Relaxed structures from a DFT study of GaEt3 adsorbed on Si(100)-(2×1), with one Cl on each dimer atom

They can include metastable forms and reference structures, such as a clean host or a free molecule. Learned potentials proposed many of the starting structures, and made any amorphous part.

A slab (C6Cl8GaH31Si56), relaxed in r2SCAN+rVV10 with the first 32 atoms held:
102
Lattice="10.8715 0 0 0 10.8715 0 0 0 32" pbc="T T F"
H 0.805 0.805 5.004
H 6.24 0.804 5
H 1.913 1.913 5.004
H 7.35 1.914 5
H 3.523 3.523 5.004
H 8.958 3.522 5
H 4.63 4.63 5.004
H 10.068 4.632 5
H 0.804 6.24 5
H 6.241 6.241 5.004
H 7.348 7.348 5.004
H 1.914 7.35 5
H 3.522 8.958 5
H 8.959 8.959 5.004
H 4.632 10.068 5
H 10.066 10.066 5.004
Si 0 0 5.927
Si 5.436 0 5.927
Si 2.718 2.718 5.927
Si 8.154 2.718 5.927
Si 0 5.436 5.927
Si 5.436 5.436 5.927
Si 2.718 8.154 5.927
Si 8.154 8.154 5.927
Si 4.077 1.359 7.286
Si 9.513 1.359 7.286
Si 1.359 4.077 7.286
Si 6.795 4.077 7.286
Si 4.077 6.795 7.286
Si 9.513 6.795 7.286
Si 1.359 9.513 7.286
Si 6.795 9.513 7.286
Si 8.131 0.023 8.643
Si 5.457 2.696 8.644
Si 10.85 2.74 8.641
Si 8.176 5.414 8.643
Si 2.697 5.456 8.643
Si 0.022 8.132 8.643
Si 5.415 8.175 8.642
Si 2.74 10.85 8.643
Si 1.36 1.363 9.921
Si 4.077 4.076 9.926
Si 6.793 6.794 9.922
Si 9.512 9.514 9.921
Si 6.795 1.359 10.079
Si 9.513 4.074 10.077
Si 1.36 6.793 10.076
Si 4.079 9.512 10.076
Si 10.869 0.007 11.239
Si 2.718 2.716 11.249
Si 5.436 5.437 11.248
Si 8.15 8.156 11.242
Si 8.155 2.717 11.476
Si 0.003 5.43 11.472
Si 2.722 8.151 11.471
Si 5.436 10.87 11.477
Si 9.579 1.293 12.73
Si 4.01 1.421 12.73
Si 1.425 4.008 12.731
Si 6.729 4.141 12.726
Si 4.141 6.727 12.731
Si 9.443 6.852 12.713
Si 6.859 9.445 12.729
Si 1.298 9.584 12.708
Si 2.213 0.498 13.945
Si 0.503 2.212 13.948
Si 4.935 3.218 13.941
Si 3.223 4.928 13.945
Si 7.649 5.941 13.937
Si 5.937 7.649 13.946
Si 10.37 8.656 13.9
Si 8.659 10.363 13.941
Cl 0.088 8.162 15.822
Cl 0.007 2.712 15.881
Cl 5.442 2.72 15.873
Cl 2.731 5.41 15.884
Cl 8.169 5.459 15.869
Cl 5.441 8.134 15.883
Cl 8.187 10.824 15.889
Cl 2.705 10.859 15.877
H 10.852 5.362 17.343
H 2.506 7.952 17.489
H 8.231 8.062 17.788
C 10.774 5.493 18.429
H 8.695 4.847 18.624
C 2.486 8.106 18.571
H 0.911 9.604 18.583
H 9.853 3.524 18.727
Ga 10.464 7.422 18.741
H 0.885 5.213 18.823
C 8.624 8.136 18.81
H 3.304 8.793 18.811
H 9.151 10.254 18.75
C 9.688 4.574 18.99
H 2.726 7.144 19.031
C 1.129 8.633 19.04
H 7.487 9.959 19.248
C 8.51 9.574 19.318
H 7.997 7.465 19.406
H 9.643 4.624 20.081
H 1.155 8.828 20.12
H 8.814 9.655 20.364

A slab (C6Cl8GaH31Si56), relaxed in r2SCAN+rVV10 with the first 32 atoms held:
102
Lattice="10.8715 0 0 0 10.8715 0 0 0 32" pbc="T T F"
H 0.805 0.805 5.004
H 6.24 0.804 5
H 1.913 1.913 5.004
H 7.35 1.914 5
H 3.523 3.523 5.004
H 8.958 3.522 5
H 4.63 4.63 5.004
H 10.068 4.632 5
H 0.804 6.24 5
H 6.241 6.241 5.004
H 7.348 7.348 5.004
H 1.914 7.35 5
H 3.522 8.958 5
H 8.959 8.959 5.004
H 4.632 10.068 5
H 10.066 10.066 5.004
Si 0 0 5.927
Si 5.436 0 5.927
Si 2.718 2.718 5.927
Si 8.154 2.718 5.927
Si 0 5.436 5.927
Si 5.436 5.436 5.927
Si 2.718 8.154 5.927
Si 8.154 8.154 5.927
Si 4.077 1.359 7.286
Si 9.513 1.359 7.286
Si 1.359 4.077 7.286
Si 6.795 4.077 7.286
Si 4.077 6.795 7.286
Si 9.513 6.795 7.286
Si 1.359 9.513 7.286
Si 6.795 9.513 7.286
Si 8.132 0.022 8.644
Si 5.459 2.695 8.643
Si 10.85 2.74 8.644
Si 8.176 5.414 8.641
Si 2.697 5.457 8.643
Si 0.021 8.133 8.643
Si 5.414 8.176 8.643
Si 2.74 10.85 8.642
Si 1.359 1.357 9.922
Si 4.079 4.076 9.922
Si 6.799 6.796 9.92
Si 9.512 9.512 9.925
Si 6.794 1.359 10.08
Si 9.51 4.077 10.078
Si 1.358 6.795 10.076
Si 4.077 9.515 10.077
Si 0 -0.001 11.247
Si 2.721 2.715 11.242
Si 5.444 5.434 11.24
Si 8.153 8.153 11.249
Si 5.435 0.001 11.478
Si 8.152 2.719 11.478
Si 10.867 5.439 11.472
Si 2.716 8.157 11.471
Si 9.577 1.293 12.727
Si 4.009 1.425 12.731
Si 1.419 4.007 12.713
Si 6.729 4.145 12.732
Si 4.15 6.734 12.71
Si 9.444 6.86 12.731
Si 6.858 9.446 12.73
Si 1.292 9.576 12.729
Si 2.212 0.5 13.943
Si 0.504 2.215 13.937
Si 4.929 3.224 13.944
Si 3.219 4.937 13.905
Si 5.937 7.649 13.945
Si 10.366 8.657 13.945
Si 8.656 10.369 13.942
Si 7.65 5.939 13.951
Cl 2.691 5.546 15.813
Cl 8.161 0 15.876
Cl 0.014 2.739 15.866
Cl 5.413 2.739 15.883
Cl 8.146 5.449 15.887
Cl 5.431 8.139 15.879
Cl 10.842 8.161 15.884
Cl 2.7 10.866 15.877
H 2.777 2.544 17.44
H 0.101 5.277 17.531
H 5.197 5.329 17.585
C 2.674 2.745 18.512
H 3.458 6.924 18.527
C 0.396 5.312 18.588
H 0.63 1.996 18.685
Ga 2.267 4.67 18.678
C 5.112 5.522 18.657
H 0.849 7.446 18.665
H 1.853 0.76 18.947
H 3.66 2.54 18.941
H 5.875 6.265 18.91
C 3.704 5.983 19.032
H 10.032 7.076 19.001
C 1.618 1.816 19.114
H 10.612 4.594 19.092
C 0.186 6.721 19.144
H 5.381 4.594 19.168
H 3.654 6.215 20.104
H 1.525 1.956 20.194
H 0.396 6.765 20.215

A slab (C6Cl8GaH31Si56), relaxed in r2SCAN+rVV10 with the first 32 atoms held:
102
Lattice="10.8715 0 0 0 10.8715 0 0 0 32" pbc="T T F"
H 0.805 0.805 5.004
H 6.24 0.804 5
H 1.913 1.913 5.004
H 7.35 1.914 5
H 3.523 3.523 5.004
H 8.958 3.522 5
H 4.63 4.63 5.004
H 10.068 4.632 5
H 0.804 6.24 5
H 6.241 6.241 5.004
H 7.348 7.348 5.004
H 1.914 7.35 5
H 3.522 8.958 5
H 8.959 8.959 5.004
H 4.632 10.068 5
H 10.066 10.066 5.004
Si 0 0 5.927
Si 5.436 0 5.927
Si 2.718 2.718 5.927
Si 8.154 2.718 5.927
Si 0 5.436 5.927
Si 5.436 5.436 5.927
Si 2.718 8.154 5.927
Si 8.154 8.154 5.927
Si 4.077 1.359 7.286
Si 9.513 1.359 7.286
Si 1.359 4.077 7.286
Si 6.795 4.077 7.286
Si 4.077 6.795 7.286
Si 9.513 6.795 7.286
Si 1.359 9.513 7.286
Si 6.795 9.513 7.286
Si 8.131 0.023 8.643
Si 5.457 2.697 8.642
Si 10.85 2.74 8.643
Si 8.175 5.414 8.642
Si 2.697 5.458 8.644
Si 0.023 8.131 8.64
Si 5.414 8.175 8.643
Si 2.74 10.85 8.642
Si 1.36 1.359 9.922
Si 4.079 4.077 9.924
Si 6.795 6.793 9.923
Si 9.513 9.511 9.917
Si 6.793 1.362 10.076
Si 9.511 4.077 10.077
Si 1.358 6.796 10.077
Si 4.077 9.513 10.077
Si 2.72 2.717 11.244
Si 5.438 5.434 11.249
Si 8.157 8.154 11.24
Si 0 10.868 11.238
Si 5.435 0.002 11.473
Si 8.15 2.72 11.474
Si 10.868 5.439 11.473
Si 2.716 8.155 11.473
Si 9.575 1.288 12.713
Si 4.01 1.423 12.729
Si 1.421 4.011 12.719
Si 6.732 4.144 12.736
Si 4.143 6.733 12.724
Si 9.445 6.863 12.726
Si 6.864 9.448 12.716
Si 1.29 9.578 12.724
Si 2.207 0.505 13.938
Si 0.493 2.215 13.925
Si 4.93 3.221 13.942
Si 3.223 4.928 13.924
Si 7.65 5.947 13.948
Si 5.938 7.661 13.934
Si 10.369 8.656 13.942
Si 8.657 10.368 13.937
Cl 10.823 2.733 15.841
Cl 5.427 8.209 15.849
Cl 2.699 0.01 15.873
Cl 8.153 0.005 15.866
Cl 5.383 2.76 15.898
Cl 2.736 5.423 15.872
Cl 8.159 5.462 15.881
Cl 0 8.147 15.872
H 0.263 5.24 17.44
H 5.406 5.714 17.445
H 1.98 2.218 17.727
H 4.248 1.36 18.437
C 0.266 5.414 18.518
C 5.438 5.813 18.532
H 2.088 6.6 18.552
H 10.444 6.239 18.711
C 2.334 2.355 18.754
H 6.479 6.016 18.802
H 4.856 6.702 18.787
H 5.473 3.679 18.931
Ga 2.97 4.215 18.918
H 2.981 0.277 19.003
H 10.716 4.52 18.985
C 1.675 5.708 19.035
C 3.378 1.292 19.096
C 4.891 4.561 19.215
H 1.441 2.238 19.378
H 3.748 1.4 20.119
H 1.636 5.96 20.104
H 5.008 4.648 20.304

A slab (C6Cl8GaH31Si56), relaxed in r2SCAN+rVV10 with the first 32 atoms held:
102
Lattice="10.8715 0 0 0 10.8715 0 0 0 32" pbc="T T F"
H 0.805 0.805 5.004
H 6.24 0.804 5
H 1.913 1.913 5.004
H 7.35 1.914 5
H 3.523 3.523 5.004
H 8.958 3.522 5
H 4.63 4.63 5.004
H 10.068 4.632 5
H 0.804 6.24 5
H 6.241 6.241 5.004
H 7.348 7.348 5.004
H 1.914 7.35 5
H 3.522 8.958 5
H 8.959 8.959 5.004
H 4.632 10.068 5
H 10.066 10.066 5.004
Si 0 0 5.927
Si 5.436 0 5.927
Si 2.718 2.718 5.927
Si 8.154 2.718 5.927
Si 0 5.436 5.927
Si 5.436 5.436 5.927
Si 2.718 8.154 5.927
Si 8.154 8.154 5.927
Si 4.077 1.359 7.286
Si 9.513 1.359 7.286
Si 1.359 4.077 7.286
Si 6.795 4.077 7.286
Si 4.077 6.795 7.286
Si 9.513 6.795 7.286
Si 1.359 9.513 7.286
Si 6.795 9.513 7.286
Si 8.134 0.02 8.643
Si 5.457 2.698 8.641
Si 10.852 2.741 8.643
Si 8.178 5.417 8.639
Si 2.695 5.458 8.646
Si 0.022 8.132 8.646
Si 5.413 8.173 8.643
Si 2.737 10.847 8.639
Si 1.359 1.353 9.919
Si 4.077 4.076 9.924
Si 6.799 6.793 9.921
Si 9.513 9.512 9.929
Si 6.795 1.36 10.07
Si 9.526 4.095 10.073
Si 1.357 6.796 10.085
Si 4.059 9.499 10.073
Si 2.713 2.713 11.239
Si 5.438 5.44 11.241
Si 8.156 8.148 11.251
Si 0.004 10.87 11.251
Si 8.164 2.736 11.445
Si 5.419 10.862 11.444
Si 0.009 5.445 11.498
Si 2.708 8.144 11.498
Si 9.581 1.325 12.7
Si 4.011 1.407 12.704
Si 1.454 4.017 12.736
Si 6.748 4.145 12.704
Si 4.134 6.701 12.739
Si 6.829 9.445 12.697
Si 9.451 6.876 12.761
Si 1.276 9.573 12.759
Si 2.218 0.505 13.939
Si 0.512 2.222 13.931
Si 4.967 3.188 13.894
Si 7.647 5.937 13.944
Si 5.931 7.644 13.927
Si 8.585 10.44 13.882
Si 3.275 4.877 13.97
Si 10.284 8.741 13.963
H 0.863 5.891 15.397
H 2.055 7.191 15.522
Cl 8.032 0.119 15.787
Cl 5.457 2.7 15.838
C 2.889 5.21 15.781
Cl 2.721 0.005 15.879
Cl 0.035 2.722 15.882
Cl 8.127 5.436 15.883
C 1.763 6.219 15.926
Cl 5.425 8.124 15.875
Cl 10.517 8.511 16.003
H 2.635 4.247 16.237
H 3.823 5.556 16.245
H 1.47 6.38 16.966
H 3.098 2.625 17.772
H 3.199 7.807 17.84
H 1.34 4.356 18.445
C 2.728 2.715 18.795
Cl 5.562 4.881 18.81
H 1.95 1.958 18.927
Ga 3.496 5.567 18.91
C 3.359 7.522 18.885
H 5.494 7.943 18.946
C 2.194 4.115 19.087
H 4.478 9.333 19.337
H 2.443 7.807 19.413
H 3.561 2.462 19.452
C 4.578 8.251 19.451
H 1.812 4.176 20.113
H 4.714 8.044 20.514

A slab (C6Cl8GaH31Si56), relaxed in r2SCAN+rVV10 with the first 32 atoms held:
102
Lattice="10.8715 0 0 0 10.8715 0 0 0 32" pbc="T T F"
H 0.805 0.805 5.004
H 6.24 0.804 5
H 1.913 1.913 5.004
H 7.35 1.914 5
H 3.523 3.523 5.004
H 8.958 3.522 5
H 4.63 4.63 5.004
H 10.068 4.632 5
H 0.804 6.24 5
H 6.241 6.241 5.004
H 7.348 7.348 5.004
H 1.914 7.35 5
H 3.522 8.958 5
H 8.959 8.959 5.004
H 4.632 10.068 5
H 10.066 10.066 5.004
Si 0 0 5.927
Si 5.436 0 5.927
Si 2.718 2.718 5.927
Si 8.154 2.718 5.927
Si 0 5.436 5.927
Si 5.436 5.436 5.927
Si 2.718 8.154 5.927
Si 8.154 8.154 5.927
Si 4.077 1.359 7.286
Si 9.513 1.359 7.286
Si 1.359 4.077 7.286
Si 6.795 4.077 7.286
Si 4.077 6.795 7.286
Si 9.513 6.795 7.286
Si 1.359 9.513 7.286
Si 6.795 9.513 7.286
Si 8.132 0.02 8.643
Si 5.456 2.694 8.639
Si 10.851 2.738 8.643
Si 8.172 5.417 8.642
Si 2.699 5.459 8.642
Si 0.025 8.134 8.64
Si 5.414 8.176 8.647
Si 2.742 10.848 8.645
Si 1.362 1.358 9.925
Si 4.082 4.078 9.919
Si 6.794 6.795 9.929
Si 9.514 9.509 9.92
Si 6.778 1.345 10.072
Si 9.511 4.079 10.069
Si 1.374 6.812 10.073
Si 4.077 9.513 10.087
Si 2.727 2.718 11.241
Si 5.429 5.438 11.25
Si 8.152 8.16 11.247
Si 0.005 10.863 11.243
Si 8.135 2.712 11.444
Si 0.008 5.454 11.444
Si 2.731 8.158 11.5
Si 5.432 10.86 11.498
Si 9.546 1.287 12.686
Si 4.003 1.427 12.748
Si 1.433 4.044 12.689
Si 6.727 4.126 12.709
Si 9.464 6.862 12.706
Si 4.172 6.739 12.755
Si 6.846 9.414 12.752
Si 1.299 9.591 12.753
Si 0.449 2.268 13.849
Si 2.15 0.578 13.945
Si 4.932 3.226 13.946
Si 3.222 4.939 13.938
Si 7.68 5.911 13.896
Si 10.366 8.659 13.938
Si 8.648 10.365 13.925
Si 5.986 7.601 14.008
H 3.658 8.678 15.659
H 4.91 9.926 15.667
Cl 10.748 2.851 15.758
Cl 8.196 5.403 15.836
C 5.678 7.904 15.838
Cl 8.147 0.004 15.869
Cl 5.43 2.739 15.885
Cl 2.716 5.417 15.88
Cl 10.863 8.161 15.88
Cl 2.418 0.365 15.975
C 4.62 8.963 16.095
H 5.397 6.942 16.28
H 6.638 8.181 16.285
H 4.455 9.121 17.163
H 8.224 2.703 17.432
H 10.76 10.721 17.485
H 10.022 4.294 18.294
C 8.28 2.991 18.484
C 0 0.073 18.55
H 7.55 3.791 18.637
Ga 0.166 2.019 18.681
H 2.12 10.475 18.733
Cl 2.221 2.731 18.857
C 9.692 3.428 18.874
H 1.056 9.083 18.955
H 9.921 10.659 19.012
H 7.945 2.133 19.072
C 1.162 10.155 19.147
H 9.728 3.742 19.923
H 1.227 10.289 20.229

A slab (C6Cl8GaH31Si56), relaxed in r2SCAN+rVV10 with the first 32 atoms held:
102
Lattice="10.8715 0 0 0 10.8715 0 0 0 32" pbc="T T F"
H 0.805 0.805 5.004
H 6.24 0.804 5
H 1.913 1.913 5.004
H 7.35 1.914 5
H 3.523 3.523 5.004
H 8.958 3.522 5
H 4.63 4.63 5.004
H 10.068 4.632 5
H 0.804 6.24 5
H 6.241 6.241 5.004
H 7.348 7.348 5.004
H 1.914 7.35 5
H 3.522 8.958 5
H 8.959 8.959 5.004
H 4.632 10.068 5
H 10.066 10.066 5.004
Si 0 0 5.927
Si 5.436 0 5.927
Si 2.718 2.718 5.927
Si 8.154 2.718 5.927
Si 0 5.436 5.927
Si 5.436 5.436 5.927
Si 2.718 8.154 5.927
Si 8.154 8.154 5.927
Si 4.077 1.359 7.286
Si 9.513 1.359 7.286
Si 1.359 4.077 7.286
Si 6.795 4.077 7.286
Si 4.077 6.795 7.286
Si 9.513 6.795 7.286
Si 1.359 9.513 7.286
Si 6.795 9.513 7.286
Si 8.133 0.02 8.645
Si 5.461 2.688 8.64
Si 10.849 2.741 8.64
Si 8.172 5.423 8.645
Si 2.695 5.458 8.64
Si 0.015 8.134 8.647
Si 5.416 8.176 8.645
Si 2.748 10.846 8.639
Si 1.364 1.355 9.907
Si 4.08 4.073 9.908
Si 6.797 6.806 9.936
Si 9.5 9.508 9.936
Si 6.795 1.351 10.083
Si 9.509 4.082 10.07
Si 1.358 6.797 10.075
Si 4.083 9.513 10.082
Si 2.72 2.716 11.225
Si 5.434 5.427 11.231
Si 0.012 10.869 11.228
Si 8.133 8.173 11.287
Si 8.153 2.723 11.465
Si 10.862 5.442 11.468
Si 2.725 8.147 11.47
Si 5.447 10.859 11.495
Si 9.591 1.299 12.692
Si 4.011 1.427 12.711
Si 1.421 4.008 12.696
Si 6.734 4.15 12.72
Si 4.162 6.727 12.709
Si 9.442 6.861 12.736
Si 1.299 9.574 12.716
Si 6.831 9.436 12.813
Si 2.215 0.506 13.919
Si 0.508 2.22 13.92
Si 4.925 3.232 13.914
Si 3.209 4.936 13.904
Si 7.631 5.958 13.942
Si 10.372 8.661 13.935
Si 8.684 10.393 13.926
Si 5.89 7.632 14.035
Cl 2.663 5.4 15.842
C 5.278 7.827 15.811
H 4.253 8.21 15.766
Cl 8.412 0.172 15.872
Cl 5.407 2.746 15.867
Cl 0.042 2.751 15.854
Cl 8.141 5.408 15.873
Cl 10.853 8.186 15.882
Cl 2.726 10.87 15.859
H 5.196 6.8 16.183
H 6.103 9.721 16.454
C 6.132 8.671 16.745
H 7.178 8.36 16.755
H 8.112 2.773 17.432
H 4.763 0.537 17.794
H 5.765 8.601 17.771
C 8.112 2.633 18.519
H 10.018 1.591 18.627
C 4.991 0.849 18.818
H 10.149 3.344 18.801
Ga 6.928 1.118 18.88
H 4.509 1.823 18.94
H 7.63 3.528 18.928
C 9.534 2.474 19.048
Cl 7.994 10.204 19.536
H 4.958 9.74 19.723
H 3.38 10.534 19.675
C 4.451 10.701 19.819
H 9.55 2.357 20.133
H 4.594 0.161 20.849

The free adsorbate (C6GaH15), relaxed in r2SCAN+rVV10:
22
C6GaH15
Ga -0.001 0.002 -0.018
C -2.879 0.646 -0.306
C -1.504 1.275 -0.083
H -3.678 1.392 -0.336
H -2.919 0.093 -1.247
H -3.129 -0.063 0.486
H -1.49 1.852 0.849
H -1.283 2.01 -0.866
C 0.906 -2.817 -0.076
C -0.328 -1.93 -0.234
H 1.35 -2.714 0.917
H 0.678 -3.877 -0.219
H 1.684 -2.554 -0.797
H -0.784 -2.077 -1.22
H -1.109 -2.223 0.477
C 1.966 2.169 0.442
C 1.838 0.658 0.251
H 1.573 2.716 -0.417
H 1.407 2.511 1.315
H 3.004 2.484 0.579
H 2.264 0.122 1.107
H 2.434 0.325 -0.607
